Relaxed structures: amorphous SiO2/HfO2 with an oxide layer of 50% Lu and 50% Th

Each slab has the added oxide between SiO2 below and HfO2 above. Learned potentials melted, quenched and relaxed it. DFT then relaxed only its middle, for up to 12 steps.

A slab (Hf24Lu4O110Si24Th4), relaxed in r2SCAN:
166
Lattice="10.5 0 0 0 10.5 0 0 0 30" pbc="T T F"
O 3.003 5.303 5.482
O 2.218 7.992 5.515
O 0.328 6.162 5.715
O 0.389 10.054 5.752
O 3.007 0.001 6.045
O 3.948 2.685 6.036
Si 1.937 6.441 6.02
O 8.006 0.011 6.173
O 9.13 8.247 6.241
Si 4.059 4.326 6.328
O 5.602 4.932 6.262
Si 1.809 9.397 6.277
O 8.254 5.712 6.48
Si 9.46 9.825 6.536
Si 9.542 6.713 6.593
Si 3.913 1.186 6.754
O 5.473 0.71 6.91
Si 6.841 5.403 7.259
Si 6.946 0.243 7.416
O 2.064 6.485 7.645
O 3.537 4.511 7.809
O 1.465 8.93 7.84
O 9.767 10.467 8.026
O 6.519 6.773 8.083
O 10.076 6.903 8.12
O 3.166 1.264 8.2
O 7.048 4.171 8.315
O 6.835 9.361 8.286
O 7.665 1.368 8.368
Si 1.074 7.456 8.48
Si 9.141 1.09 9.042
Si 6.793 7.977 9.142
O 10.055 2.446 9.278
Si 3.383 4.722 9.377
O 3.46 9.193 9.449
Si 3.053 0.299 9.538
O 3.551 6.317 9.708
O 2.027 3.898 9.838
Si 6.394 3.897 9.804
O 4.811 4.217 9.947
O 1.521 0.275 9.983
O 1.427 7.597 10.051
O 7.948 7.373 10.151
Si 3.061 7.783 10.19
O 5.653 8.284 10.281
O 6.408 2.386 10.382
Si 0.571 3.247 10.378
O 9.406 0.396 10.515
O 4.055 1.032 10.563
O 7.33 4.805 10.756
O 10.406 4.536 11.115
Si 0.43 0.53 11.171
Si 7.659 6.263 11.333
Si 5.265 1.748 11.357
O 0.75 2.107 11.519
O 3.614 7.831 11.729
Si 5.265 7.899 11.807
O 6.012 0.603 12.198
O 6.274 6.657 12.164
O 4.687 2.882 12.348
O 8.887 6.203 12.371
O 0.685 10.001 12.36
Si 10.165 5.179 12.604
O 5.501 8.762 13.135
O 0.882 6.056 13.246
Si 5.381 10.378 13.508
O 9.772 4.023 13.652
O 3.864 0.292 13.807
Si 4.3 3.444 13.808
O 4.408 5.055 13.844
Th 1.291 8.44 13.837
O 2.75 3.233 14.264
O 3.1 7.29 14.633
O 6.415 0.015 14.708
O 0.464 1.826 14.707
O 5.095 2.687 15.008
Si 10.243 3.26 15.033
Lu 2.247 5.286 14.958
Th 5.61 6.514 15.091
O 9.969 9.1 15.091
Th 2.801 1.236 15.63
O 2.224 9.517 15.56
O 6.83 4.919 15.709
O 8.894 2.753 15.825
O 0.65 4.243 15.942
Lu 9.732 0.596 16.016
O 0.984 7.106 16.167
O 7.587 7.995 16.285
O 4.855 8.251 16.396
Hf 6.304 9.675 16.509
Th 6.708 2.892 16.574
O 3.899 5.816 16.644
Hf 9.587 7.914 16.696
Hf 2.873 7.954 16.695
O 4.687 0.546 16.897
O 7.726 0.605 16.878
O 1.064 0.828 17.002
O 9.806 9.444 17.902
O 5.823 4.226 18.309
O 2.81 9.39 18.379
O 9.854 6.711 18.457
O 2.57 4.234 18.598
O 2.511 6.86 18.554
O 6.164 9.511 18.583
Hf 4.227 5.318 18.725
O 2.764 1.48 18.776
O 9.765 1.491 18.797
O 6.167 1.676 18.781
Hf 0.994 0.293 18.913
Hf 0.956 5.548 18.912
Hf 4.481 0.294 19.007
Lu 7.963 0.306 19.012
O 8.011 3.891 19.872
O 0.661 3.982 20.106
Hf 2.667 2.849 20.236
Hf 6.199 3.056 20.216
Hf 9.601 7.853 20.244
Hf 2.731 8.177 20.167
O 0.884 9.136 20.166
Hf 9.542 2.78 20.315
O 4.487 6.726 20.26
Lu 6.284 8.093 20.256
O 8.21 9.203 20.292
O 4.364 4.049 20.404
O 4.343 9.335 20.458
O 0.993 6.592 20.639
O 1.034 1.453 20.703
O 4.431 1.534 20.703
O 7.996 6.701 20.724
O 7.894 1.513 20.794
O 2.705 7.858 22.345
O 6.208 7.861 22.344
O 9.711 7.859 22.343
O 2.704 2.61 22.362
O 6.201 2.611 22.358
O 9.703 2.612 22.359
O 2.706 0.083 22.549
O 9.708 0.085 22.547
O 2.708 5.329 22.545
O 6.206 5.332 22.537
O 9.707 5.331 22.543
O 6.205 0.085 22.553
Hf 0.956 1.199 22.841
Hf 4.455 1.2 22.845
Hf 7.957 1.2 22.842
Hf 0.958 6.446 22.825
Hf 4.457 6.447 22.824
Hf 7.957 6.449 22.823
Hf 2.707 3.864 23.943
Hf 6.206 3.867 23.939
Hf 9.705 3.865 23.941
Hf 2.706 9.107 23.933
Hf 6.207 9.109 23.935
Hf 9.708 9.108 23.931
O 0.952 2.565 24.316
O 4.458 2.568 24.319
O 7.954 2.571 24.314
O 0.956 7.81 24.301
O 4.46 7.815 24.296
O 7.959 7.816 24.296
O 0.957 5.008 24.359
O 4.458 5.013 24.359
O 7.953 5.014 24.357
O 0.956 10.252 24.363
O 4.453 10.256 24.368
O 7.959 10.256 24.363

A slab (Hf24Lu4O110Si24Th4), relaxed in r2SCAN:
166
Lattice="10.5 0 0 0 10.5 0 0 0 29" pbc="T T F"
O 7.656 1.917 5.247
O 2.867 2.865 5.212
O 5.545 3.432 5.178
O 0.218 3.483 5.173
O 0.972 0.906 5.31
O 0.403 8.743 5.367
O 8.999 10.304 5.367
O 10.279 6.094 5.484
O 8.203 4.44 5.583
Si 1.363 2.436 5.7
Si 7.058 3.302 5.795
Si 9.795 4.607 5.934
O 2.228 7.192 5.896
Si 0.024 10.211 5.888
Si 7.805 0.562 6.112
Si 4.264 2.882 6.058
Si 0.621 7.326 6.107
O 6.435 10.212 6.107
O 4.045 9.175 6.357
O 4.459 1.349 6.586
Si 3.308 7.849 6.905
Si 5.028 10.358 6.89
O 4.31 6.599 7.195
O 1.403 2.57 7.322
O 4.238 3.925 7.315
O 6.815 3.069 7.366
O 10.083 4.404 7.545
O 0.079 10.281 7.526
O 8.265 0.832 7.657
O 2.075 5.135 7.727
O 0.199 7.421 7.691
Si 3.682 5.298 7.949
Si 1.043 3.939 8.122
O 2.537 8.238 8.294
O 5.268 10.115 8.469
Si 9.358 0.05 8.578
Si 1.14 7.779 8.929
Si 6.763 3.225 9.025
O 8.745 9.133 9.069
O 7.104 4.73 9.531
O 3.897 5.669 9.533
O 5.343 2.699 9.662
O 1.06 3.589 9.662
O 9.885 0.866 9.849
O 7.879 2.382 9.867
O 1.145 6.46 9.929
Si 5.211 9.678 10.017
O 4.452 8.266 10.124
O 1.003 8.775 10.251
O 7.797 7.003 10.383
Si 8.065 8.593 10.454
O 9.591 5.099 10.604
O 6.691 9.453 10.61
Si 7.99 5.437 10.735
Si 4.145 6.791 10.723
O 4.548 0.425 10.836
Si 8.974 1.758 10.838
Si 0.305 4.128 10.966
Si 4.783 2.02 11.061
Si 1.296 7.468 11.225
O 3.386 2.726 11.575
O 10.082 2.767 11.562
O 5.258 6.239 11.68
O 2.824 7.134 11.726
O 8.992 8.881 11.698
O 1.447 4.489 12.069
O 8.486 1.04 12.175
O 7.657 4.871 12.221
O 5.822 2.333 12.264
O 0.431 7.341 12.551
Si 2.549 3.448 12.791
Lu 5.656 4.669 12.924
Lu 10.365 1.536 13.509
Hf 9.402 8.545 13.589
O 3.524 4.407 13.68
Lu 7.1 1.358 13.774
O 1.72 2.489 13.789
O 0.152 10.075 14.085
O 7.703 9.593 14.201
Th 1.808 6.5 14.329
O 8.311 6.984 14.257
O 8.798 2.519 14.406
O 6.35 3.314 14.679
O 5.952 6.004 14.719
O 0.298 4.895 14.766
Th 8.412 4.746 14.986
Hf 6.684 7.995 15.076
O 2.66 8.72 15.088
O 0.174 7.83 15.182
O 5.201 9.443 15.212
O 3.266 6.117 15.899
Hf 0.906 9.56 15.984
Th 4.798 4.248 16.1
Si 3.845 9.291 16.052
Lu 1.026 3.329 16.169
O 0.291 1.072 16.345
O 3.063 2.83 16.599
O 3.058 0.072 16.708
O 9.492 3.789 16.811
O 7.435 8.098 16.819
O 6.966 4.818 17.189
O 4.277 8.37 17.401
O 1.61 8.238 17.492
O 9.882 9.422 17.545
O 1.53 5.105 17.554
O 5.074 1.934 17.895
Hf 2.845 6.699 17.868
O 4.428 5.298 18.017
Hf 3.052 1.505 18.175
Hf 10.203 0.937 18.344
O 8.059 1.682 18.304
Hf 8.211 3.642 18.281
O 1.135 2.45 18.354
Hf 8.168 8.681 18.576
O 1.397 0.005 18.994
O 6.667 10.015 19.055
O 6.646 7.318 19.263
Hf 0.605 8.567 19.29
Hf 5.074 8.799 19.256
Hf 6.167 1.528 19.392
Hf 5.791 5.504 19.37
O 4.176 0.119 19.643
O 6.571 3.6 19.606
Th 1.304 4.39 19.601
O 1.613 6.814 19.576
O 9.385 7.408 19.553
O 4.138 7.018 19.75
O 9.278 10.215 19.75
O 3.375 3.382 19.804
O 9.499 3.697 19.763
O 0.027 1.767 21.382
O 5.276 1.766 21.38
O 0.028 5.267 21.383
O 5.278 5.268 21.382
O 0.028 8.766 21.381
O 5.278 8.766 21.382
O 2.749 1.764 21.576
O 8 1.764 21.575
O 2.749 5.263 21.577
O 8 5.263 21.577
O 2.75 8.762 21.577
O 7.999 8.763 21.577
Hf 3.863 0.013 21.864
Hf 9.113 0.014 21.864
Hf 3.863 3.513 21.865
Hf 9.115 3.513 21.865
Hf 3.864 7.013 21.866
Hf 9.114 7.014 21.866
Hf 1.277 1.762 22.965
Hf 6.527 1.762 22.965
Hf 1.277 5.262 22.968
Hf 6.528 5.262 22.967
Hf 1.278 8.76 22.967
Hf 6.527 8.761 22.965
O 5.231 0.017 23.338
O 10.482 0.016 23.339
O 5.232 3.516 23.337
O 10.481 3.516 23.339
O 5.231 7.016 23.341
O 10.481 7.017 23.341
O 2.423 0.012 23.388
O 7.673 0.011 23.388
O 2.423 3.512 23.391
O 7.673 3.512 23.39
O 2.422 7.01 23.39
O 7.672 7.011 23.389

A slab (Hf24Lu4O110Si24Th4), relaxed in r2SCAN:
166
Lattice="10.5 0 0 0 10.5 0 0 0 29" pbc="T T F"
O 1.528 5.65 5.112
O 10.086 7.745 5.211
O 2.357 2.89 5.313
O 7.409 8.107 5.299
O 4.692 8.739 5.252
O 2.846 0.21 5.36
O 0.362 1.265 5.387
O 3.949 4.829 5.736
O 2.122 8.178 5.731
Si 0.961 7.053 5.793
O 8.904 10.155 5.78
Si 1.901 1.433 5.875
Si 2.369 4.428 5.866
Si 8.849 8.543 5.932
O 8.444 2.309 6.012
O 6.804 4.389 6.025
Si 3.306 9.261 5.959
Si 5.981 8.136 6.063
Si 9.491 1.085 6.232
Si 5.364 5.053 6.506
O 5.612 6.641 6.546
Si 8.04 3.655 6.835
O 9.398 4.539 7.087
O 1.598 4.3 7.322
O 0.579 6.617 7.31
O 6.166 9.104 7.37
O 1.927 1.31 7.508
O 8.875 8.168 7.506
O 3.611 9.394 7.558
O 9.86 1.13 7.819
Si 0.256 5.11 7.825
O 5.057 4.369 7.937
O 7.438 3.297 8.313
Si 4.966 9.235 8.449
Si 0.757 1.27 8.624
Si 8.9 7.74 9.034
Si 6.036 3.737 9.071
O 8.666 6.099 9.108
O 4.867 7.92 9.363
O 0.644 2.597 9.481
O 0.368 5.184 9.464
O 1.091 10.448 9.486
O 5.022 10.493 9.476
O 10.287 8.219 9.712
O 5.256 2.51 9.761
O 2.32 7.99 9.919
O 7.774 8.264 10.083
Si 1.099 9.008 10.232
O 6.313 4.807 10.252
Si 9.495 5.38 10.348
Si 4.904 1.17 10.569
Si 3.787 7.668 10.553
Si 0.429 3.048 11.004
O 4.076 6.134 10.995
O 9.56 3.911 11.112
O 3.382 1.286 11.257
Si 5.519 5.55 11.487
O 9.103 6.388 11.548
O 1.883 3.565 11.629
Si 7.878 7.524 11.555
O 5.957 0.956 11.785
O 3.942 8.645 11.821
O 1.096 9.35 11.824
O 0.579 1.631 11.894
O 6.485 6.81 11.903
Si 2.232 2.048 12.168
O 8.322 8.577 12.654
O 5.365 4.623 12.764
Si 6.286 0.792 13.377
Th 9.903 9.889 13.357
Th 3.063 9.633 13.536
O 7.866 0.631 13.718
O 2.523 1.599 13.678
O 5.358 10.042 13.918
O 8.731 4.372 14.149
O 5.874 2.144 14.21
Lu 6.66 4.285 14.349
O 1.148 8.599 14.398
O 1.024 4.329 14.824
O 3.672 7.889 14.92
O 10.362 0.951 15.026
Si 9.95 4.581 15.155
O 6.781 6.785 15.418
O 8.918 9.104 15.393
O 10.008 6.216 15.589
Lu 5.528 8.562 15.632
Th 1.783 6.945 15.742
Lu 8.433 0.604 15.944
Th 1.511 2.192 15.936
O 3.265 0.279 15.98
Lu 4.975 1.805 16.169
Hf 8.439 7.359 16.214
O 6.387 10.474 16.316
O 6.267 3.728 16.355
O 9.689 3.669 16.495
O 3.407 3.264 16.673
O 1.738 8.373 17.396
O 7.737 8.422 17.76
O 4.844 8.69 17.752
O 1.442 0.76 17.871
O 1.362 5.835 17.93
O 4.634 5.921 17.917
O 8.381 5.972 17.874
O 8.172 0.691 18.048
Hf 2.965 9.914 17.996
O 4.748 0.75 18.127
O 1.223 3.356 18.083
Hf 6.483 4.768 18.052
Hf 3.078 4.442 18.421
Hf 9.937 4.452 18.446
Hf 6.483 9.976 18.397
O 7.964 3.55 18.744
O 5.12 3.55 18.859
O 10.035 8.238 19.404
Hf 1.26 7.278 19.452
Hf 4.73 7.276 19.499
Hf 1.208 1.834 19.587
Hf 8.264 7.334 19.553
O 2.995 8.412 19.585
Hf 8.455 1.805 19.672
Hf 4.565 1.893 19.744
O 2.899 3.068 19.888
O 10.077 3.074 19.875
O 6.514 5.918 19.907
O 6.448 8.517 19.874
O 2.967 0.53 19.997
O 6.503 0.868 20.047
O 3.052 5.849 20.022
O 10.009 5.804 20.009
O 10.056 0.616 20.11
O 1.258 1.766 21.711
O 4.759 1.764 21.713
O 8.262 1.767 21.712
O 1.262 7.014 21.711
O 4.76 7.015 21.708
O 8.26 7.017 21.71
O 1.264 4.488 21.907
O 4.762 4.488 21.908
O 8.262 4.489 21.906
O 1.266 9.739 21.909
O 4.763 9.738 21.909
O 8.262 9.74 21.907
Hf 3.015 0.353 22.198
Hf 6.513 0.353 22.198
Hf 10.014 0.353 22.195
Hf 3.013 5.603 22.195
Hf 6.512 5.603 22.194
Hf 10.013 5.603 22.193
Hf 1.263 3.016 23.296
Hf 4.763 3.018 23.297
Hf 8.263 3.018 23.296
Hf 1.264 8.266 23.295
Hf 4.762 8.265 23.295
Hf 8.261 8.267 23.295
O 3.01 1.725 23.668
O 6.512 1.725 23.668
O 10.013 1.721 23.668
O 3.013 4.166 23.725
O 6.513 4.165 23.722
O 10.013 4.162 23.718
O 3.014 6.974 23.665
O 6.511 6.973 23.665
O 10.011 6.971 23.665
O 3.013 9.415 23.727
O 6.512 9.414 23.723
O 10.013 9.411 23.718

A slab (Hf24Lu4O110Si24Th4), relaxed in r2SCAN:
166
Lattice="10.5 0 0 0 10.5 0 0 0 30" pbc="T T F"
O 2.196 9.582 5.458
O 3.457 1.497 5.597
O 4.907 9.695 5.616
O 2.229 6.995 5.743
O 3.56 4.339 5.84
O 10.252 8.343 5.973
Si 3.481 10.419 6.028
Si 1.383 8.343 6.176
O 7.583 8.795 6.228
Si 3.714 2.834 6.527
Si 2.72 5.62 6.506
O 10.402 2.577 6.738
Si 6.082 9.27 6.693
O 9.355 0.16 6.813
O 1.267 4.969 6.827
Si 9.071 9.065 6.884
O 5.261 2.635 7.047
O 6.335 0.138 7.508
Si 0.986 3.529 7.501
Si 9.438 1.567 7.594
O 2.467 2.821 7.624
O 5.471 8.047 7.556
O 7.912 2.169 7.746
O 3.37 10.364 7.668
O 3.667 6.087 7.753
O 1.453 8.596 7.782
Si 6.341 1.71 7.863
O 9.073 8.654 8.472
Si 4.519 7.212 8.565
Si 2.511 9.425 8.686
O 0.241 3.894 8.875
O 10.253 1.353 8.988
O 9.43 6.233 9.213
O 3.45 8.221 9.276
O 5.957 1.696 9.452
O 5.424 6.554 9.727
Si 0.002 5.177 9.83
Si 9.193 7.748 9.81
O 1.462 5.909 10.023
O 1.865 10.047 10
O 8.096 0.377 10.39
Si 9.33 1.463 10.385
O 8.439 2.839 10.493
Si 6.507 0.722 10.63
O 6.123 4.221 10.719
O 10.496 8.324 10.672
O 8.034 7.724 10.9
Si 5.301 5.591 11.04
O 5.664 9.963 11.004
Si 1.363 9.009 11.152
O 9.963 4.791 11.268
O 3.697 5.386 11.259
Si 2.283 6.173 11.385
Si 7.289 3.391 11.47
O 10.212 1.281 11.707
O 2.344 7.804 11.671
O 6.49 1.886 11.979
Lu 6.444 8.346 12.117
O 5.885 6.26 12.367
O 1.39 9.986 12.458
O 1.586 5.58 12.71
O 7.766 4.097 12.811
Si 0.746 0.978 12.931
O 1.758 2.201 13.11
Th 9.583 5.783 13.196
Si 5.657 1.917 13.546
O 4.701 3.214 13.463
O 7.361 9.315 13.654
O 4.935 0.505 13.758
O 10.054 7.846 13.908
Th 2.51 4.038 14.149
O 4.612 8.412 14.219
O 0.181 0.467 14.353
Lu 6.353 4.768 14.365
Lu 1.405 8.837 14.427
O 7.798 6.38 14.579
O 6.723 2.298 14.684
O 0.167 4.589 14.737
O 4.4 5.617 14.694
Si 4.468 9.948 14.927
O 2.434 7.143 15.139
Si 4.031 7.132 15.144
Th 8.336 8.56 15.308
O 2.922 10.137 15.274
O 1.965 3.504 16.248
O 5.476 10.052 16.218
O 0.246 8.918 16.31
O 8.545 0.189 16.38
Lu 0.036 0.753 16.483
O 6.534 4.395 16.515
O 4.849 7.354 16.551
O 9.526 2.692 16.699
Hf 0.253 4.268 16.727
Th 7.301 2.002 16.94
O 10.406 6.298 17.116
Si 0.485 7.765 17.442
O 7.356 7.902 17.57
Hf 5.713 5.823 17.652
O 2.024 7.756 17.906
Hf 5.691 9.088 18.06
O 4.283 4.781 18.417
O 6.706 0.305 18.5
O 0.45 0.639 18.611
O 10.116 8.329 18.733
O 0.448 3.904 18.844
O 7.595 2.79 19.071
O 7.11 5.778 19.125
O 4.973 7.313 19.053
O 3.979 9.647 19.173
Hf 8.273 7.538 19.428
O 3.74 2.231 19.508
Hf 3.099 7.635 19.486
Hf 0.372 2.125 20.015
O 6.798 8.824 20.027
Hf 3.805 4.06 20.155
O 2.372 5.873 20.197
Hf 7.593 4.266 20.317
O 9.241 5.968 20.341
Hf 0.295 9.744 20.285
Hf 7.346 0.254 20.445
Hf 3.758 0.585 20.525
Hf 0.513 5.091 20.496
O 9.366 0.799 20.585
O 1.715 0.783 20.777
O 1.97 8.616 20.842
O 1.867 3.44 20.93
O 9.442 3.457 20.936
O 5.672 3.811 20.903
O 9.168 8.685 20.939
O 5.651 0.893 21.084
O 0.391 4.675 22.533
O 3.89 4.674 22.534
O 7.392 4.676 22.533
O 0.391 9.923 22.515
O 3.887 9.922 22.514
O 7.389 9.923 22.517
O 3.895 2.149 22.723
O 0.392 2.152 22.724
O 7.394 2.152 22.725
O 0.391 7.397 22.716
O 3.892 7.397 22.718
O 7.392 7.397 22.716
Hf 2.144 3.266 23.019
Hf 5.643 3.266 23.02
Hf 9.143 3.268 23.019
Hf 2.142 8.514 22.999
Hf 5.642 8.514 22.999
Hf 9.142 8.513 23
Hf 0.393 0.677 24.102
Hf 3.893 0.675 24.102
Hf 7.394 0.677 24.104
Hf 0.391 5.933 24.112
Hf 3.891 5.934 24.113
Hf 7.391 5.934 24.114
O 2.143 1.827 24.539
O 5.645 1.826 24.541
O 9.143 1.826 24.541
O 2.14 4.641 24.488
O 5.642 4.642 24.488
O 9.14 4.641 24.488
O 2.141 7.083 24.533
O 5.641 7.084 24.535
O 9.141 7.083 24.534
O 2.143 9.889 24.468
O 5.641 9.888 24.466
O 9.145 9.886 24.467

A slab (Hf24Lu4O110Si24Th4), relaxed in r2SCAN:
166
Lattice="10.5 0 0 0 10.5 0 0 0 30" pbc="T T F"
O 2.8 1.732 5.48
O 3.78 4.45 5.574
O 2.109 9.531 5.713
O 5.702 6.305 5.829
O 2.849 6.98 5.906
Si 4.111 5.93 6.224
Si 3.501 2.99 6.263
O 8.087 7.658 6.299
Si 2.239 0.499 6.411
O 0.204 7.961 6.611
Si 1.842 8.138 6.555
O 8.111 5.045 6.701
Si 7.133 6.383 6.701
O 0.777 1.049 6.838
O 4.866 2.257 6.753
O 9.102 10.183 6.816
O 8.94 2.442 7.126
Si 9.228 8.556 7.069
Si 9.775 1.052 7.425
O 2.535 3.349 7.527
O 3.264 0.193 7.692
Si 8.142 3.76 7.727
O 4.159 5.885 7.848
O 6.579 3.515 8.005
O 2.259 8.384 8.123
Si 5.511 2.351 8.227
O 6.653 6.576 8.243
O 4.837 8.443 8.257
Si 3.508 9.333 8.586
Si 5.133 6.892 8.692
O 8.918 8.432 8.659
O 6.283 1.079 8.873
O 9.939 0.973 9.045
Si 2.794 3.078 9.097
O 8.663 4.085 9.237
O 4.367 2.756 9.296
O 1.954 1.781 9.615
O 2.266 4.322 9.972
Si 0.665 1.003 10.141
O 3.439 9.569 10.171
O 4.94 6.755 10.258
Si 6.533 0.766 10.485
Lu 9.386 9.156 10.504
O 0.765 9.984 10.573
Si 8.145 4.428 10.728
O 6.561 4.785 10.724
O 5.899 9.823 10.878
O 8.127 0.604 11.004
O 0.003 1.817 11.388
O 9.177 5.473 11.38
Si 5.346 5.636 11.362
O 5.853 1.868 11.459
Si 4.371 9.595 11.477
Si 2.328 4.741 11.551
O 8.213 3.124 11.669
O 3.933 4.989 11.798
O 1.287 5.999 11.758
Si 8.982 1.772 11.923
O 9.684 7.845 12.097
Si 10.259 6.337 12.26
O 3.96 0.41 12.377
O 4.334 8.355 12.471
O 1.908 3.569 12.56
O 5.988 6.34 12.658
Si 5.234 1.325 12.881
O 9.051 1.526 13.481
Si 5.153 7.439 13.548
O 6.345 0.576 13.707
O 4.489 2.418 13.839
O 10.108 6.098 13.866
Th 1.966 2.102 14.216
O 6.384 8.166 14.293
O 4.05 6.687 14.434
O 8.718 9.643 14.48
Lu 8.477 7.611 14.589
O 0.545 0.447 14.73
Si 9.45 0.544 14.736
O 6.244 4.028 15.099
Si 5.013 3.031 15.298
O 0.922 3.456 15.499
O 4.335 9.824 15.548
Th 6.497 10.138 15.737
O 3.685 3.857 15.752
Lu 0.15 5.488 15.874
O 8.686 1.199 16.047
O 8.547 5.821 16.049
Hf 3.768 6.015 16.247
O 5.408 1.873 16.355
O 2.4 1.39 16.496
O 7.783 8.43 16.544
Hf 7.045 4.855 16.748
O 0.139 7.461 16.79
O 5.627 6.197 16.859
Hf 2.966 9.961 16.888
O 1.981 5.293 16.969
O 3.156 7.807 16.965
Hf 1.975 3.184 17.431
O 7.232 3.131 17.824
Hf 8.918 1.664 18.031
O 0.114 2.612 17.963
Th 8.936 7.454 18.222
O 4.315 0.08 18.261
O 3.824 2.977 18.349
O 7.059 0.562 18.422
O 9.667 10.323 18.39
Hf 5.461 1.899 18.472
O 10.38 5.476 18.529
O 3.801 5.624 18.621
O 7.299 5.66 18.657
O 1.934 9.529 18.715
Th 1.849 7.042 18.774
Lu 5.465 6.938 19.038
O 7.081 8.332 19.489
O 1.822 3.466 19.554
O 10.484 8.087 19.847
O 8.853 3.07 19.9
O 3.855 8.095 19.87
Hf 0.245 10.001 20.028
O 5.612 3.133 20.094
Hf 3.676 4.284 20.109
Hf 10.496 4.298 20.108
Hf 3.564 9.972 20.122
Hf 7.288 4.371 20.229
Hf 7.199 10.096 20.21
O 5.383 0.414 20.604
O 8.953 0.383 20.722
O 1.919 0.489 20.73
O 5.476 5.639 20.695
O 1.958 5.704 20.673
O 8.91 5.577 20.751
O 0.177 4.472 22.325
O 3.678 4.471 22.321
O 7.178 4.47 22.323
O 0.176 9.722 22.321
O 3.678 9.72 22.322
O 7.177 9.721 22.323
O 0.177 1.748 22.519
O 3.678 1.747 22.518
O 7.178 1.748 22.519
O 0.179 7 22.515
O 3.678 6.998 22.52
O 7.179 6.997 22.519
Hf 1.927 0.635 22.804
Hf 5.428 0.635 22.806
Hf 8.926 0.636 22.806
Hf 1.927 5.886 22.807
Hf 5.428 5.886 22.807
Hf 8.928 5.885 22.806
Hf 0.178 3.221 23.907
Hf 3.678 3.221 23.905
Hf 7.178 3.223 23.907
Hf 0.178 8.47 23.905
Hf 3.678 8.471 23.906
Hf 7.179 8.47 23.906
O 1.927 2.075 24.329
O 5.427 2.075 24.331
O 8.928 2.077 24.331
O 1.931 4.516 24.279
O 5.424 4.516 24.28
O 8.924 4.517 24.281
O 1.927 7.325 24.331
O 5.428 7.325 24.331
O 8.93 7.325 24.331
O 1.926 9.766 24.277
O 5.427 9.765 24.279
O 8.926 9.766 24.279
